Relaxed crystal structures

SnW2O8 (P2/c), relaxed in r2SCAN:
{"group": "P2/c", "cell": {"a": 4.945, "b": 5.819, "c": 10.592, "beta": 117.32}, "sites": [["Sn", "2e", 0, 0.1704, 0.25], ["W", "4g", 0.2228, 0.3216, 0.9844], ["O", "4g", 0.1675, 0.3926, 0.6118], ["O", "4g", 0.2199, 0.157, 0.129], ["O", "4g", 0.2574, 0.0999, 0.8769], ["O", "4g", 0.3194, 0.3963, 0.3948]]}

Zr(SO4)2 (Pnma), relaxed in r2SCAN:
{"group": "Pnma", "cell": {"a": 8.628, "b": 5.472, "c": 10.974}, "sites": [["Zr", "4c", 0.2448, 0.25, 0.1038], ["S", "4c", 0.1469, 0.25, 0.4075], ["S", "4c", 0.4989, 0.25, 0.6553], ["O", "4c", 0.0693, 0.25, 0.9675], ["O", "4c", 0.1081, 0.25, 0.747], ["O", "4c", 0.2613, 0.25, 0.3081], ["O", "4c", 0.4879, 0.25, 0.1428], ["O", "8d", 0.1052, 0.5334, 0.1622], ["O", "8d", 0.1672, 0.0297, 0.4825]]}

Hf(SO4)2 (Pnma), relaxed in r2SCAN:
{"group": "Pnma", "cell": {"a": 8.594, "b": 5.447, "c": 10.913}, "sites": [["Hf", "4c", 0.2448, 0.25, 0.1036], ["S", "4c", 0.1467, 0.25, 0.4072], ["S", "4c", 0.4986, 0.25, 0.6554], ["O", "4c", 0.07, 0.25, 0.9677], ["O", "4c", 0.1077, 0.25, 0.746], ["O", "4c", 0.2612, 0.25, 0.307], ["O", "4c", 0.4869, 0.25, 0.1428], ["O", "8d", 0.1057, 0.5327, 0.1621], ["O", "8d", 0.1674, 0.0287, 0.4825]]}

Mg(ClO4)2 (P21/c), relaxed in r2SCAN:
{"group": "P2_1/c", "cell": {"a": 4.874, "b": 8.482, "c": 7.865, "beta": 119.54}, "sites": [["Mg", "2a", 0, 0, 0], ["Cl", "4e", 0.308, 0.1705, 0.7491], ["O", "4e", 0.0621, 0.1199, 0.7906], ["O", "4e", 0.2765, 0.1606, 0.2158], ["O", "4e", 0.2882, 0.09, 0.5865], ["O", "4e", 0.388, 0.6441, 0.5749]]}

W2O4(PO4) (P212121), relaxed in r2SCAN:
{"group": "P2_12_12_1", "cell": {"a": 5.315, "b": 6.606, "c": 17.447}, "sites": [["W", "4a", 0.2455, 0.0873, 0.4559], ["W", "4a", 0.2462, 0.7473, 0.6275], ["P", "4a", 0.2392, 0.4472, 0.3124], ["O", "4a", 0.0142, 0.5702, 0.5893], ["O", "4a", 0.0105, 0.0568, 0.1759], ["O", "4a", 0.0091, 0.908, 0.405], ["O", "4a", 0.0201, 0.7395, 0.0026], ["O", "4a", 0.0371, 0.4184, 0.8319], ["O", "4a", 0.2405, 0.6125, 0.7282], ["O", "4a", 0.2453, 0.2558, 0.3618], ["O", "4a", 0.2471, 0.9097, 0.5408]]}

Ba(ClO4)2 (Fddd), relaxed in r2SCAN:
{"group": "Fddd", "origin": 2, "cell": {"a": 7.28, "b": 11.703, "c": 14.398}, "sites": [["Ba", "8a", 0.125, 0.125, 0.125], ["Cl", "16f", 0.125, 0.4283, 0.125], ["O", "32h", 0.0318, 0.2478, 0.8557], ["O", "32h", 0.0877, 0.3534, 0.2042]]}
